Relaxed structures: R-3m RbNdS2(10-14) on R-3m RbHoSe2(10-14)

1 cell of RbNdS2(10-14) on 1 of RbHoSe2(10-14), with [1-210] along [1-210]; the film is strained by +2.3% and −0.5% in the plane and −0.2% along its normal. The learned potential PET-MAD placed the film on the substrate, for up to three pairs of terminations. DFT then relaxed up to 6 Å on each side of the interface, with the rest of the substrate held and the rest of the film rigid, and the same atoms of each slab alone.

The interface (6 Ho, 6 Nd, 12 Rb, 12 S and 12 Se atoms), relaxed in r2SCAN+rVV10:
48
Lattice="4.1762 0 0 0 9.2543 0 0 0 48" pbc="T T F"
Rb 2.094 8.978 6.746
Se 0.002 2.468 6.757
Ho 2.086 4.283 7.244
Se 0 6.285 7.206
Se 2.087 4.351 10.003
Rb 0.001 1.654 10.073
Ho 4.174 6.362 10.09
Se 2.087 8.289 10.298
Se 0 6.275 13
Rb 2.088 3.6 13.22
Ho 2.088 8.228 13.22
Se 0 0.926 13.441
Se 2.088 8.159 16.087
Ho 0 0.858 16.307
Rb 0 5.485 16.307
Se 2.088 2.811 16.528
Se 0.004 0.799 19.177
Ho 2.093 2.753 19.403
Rb 2.093 7.371 19.37
Se 0.005 4.692 19.636
Se 2.096 2.709 22.287
Rb 0.009 0.037 22.505
Ho 0.009 4.656 22.523
Se 2.098 6.614 22.632
S 0.012 4.663 25.294
Rb 2.101 2 25.584
Nd 2.101 6.62 25.584
S 0.013 8.585 25.773
S 2.103 6.662 28.44
Rb 0.016 4.013 28.617
Nd 0.015 8.626 28.633
S 2.104 1.346 28.837
S 0.017 8.607 31.479
Nd 2.103 1.388 31.692
Rb 2.103 6.018 31.694
S 0.012 3.428 31.908
S 2.105 1.344 34.543
Nd 0.015 3.38 34.755
Rb 0.015 8.01 34.757
S 2.1 5.42 34.971
S 0.015 3.463 37.692
Rb 2.103 0.857 37.862
Nd 2.101 5.441 37.893
S 0.01 7.473 38.012
S 2.103 5.638 40.771
Nd 0.011 7.673 40.81
S 2.1 0.273 41.099
Rb 0.017 2.947 41.082

The strained slab of R-3m RbNdS2(10-14) alone (6 Nd, 6 Rb and 12 S atoms), relaxed in r2SCAN+rVV10:
24
Lattice="4.1762 0 0 0 9.2543 0 0 0 28.8" pbc="T T F"
Rb 2.111 2.041 6.567
S 0.022 4.774 6.607
S 0.022 8.598 6.939
Nd 2.11 6.599 6.96
S 2.111 6.777 9.682
Rb 0.025 4.088 9.813
Nd 0.022 8.777 9.784
S 2.111 1.464 9.987
S 0.023 8.739 12.655
Nd 2.109 1.52 12.867
Rb 2.109 6.151 12.869
S 0.018 3.561 13.083
S 2.111 1.476 15.718
Nd 0.021 3.512 15.93
Rb 0.021 8.142 15.932
S 2.106 5.552 16.146
S 0.021 3.596 18.867
Rb 2.109 0.989 19.037
Nd 2.107 5.573 19.068
S 0.016 7.605 19.187
S 2.109 5.77 21.947
Nd 0.017 7.805 21.985
S 2.106 0.405 22.274
Rb 0.023 3.079 22.257
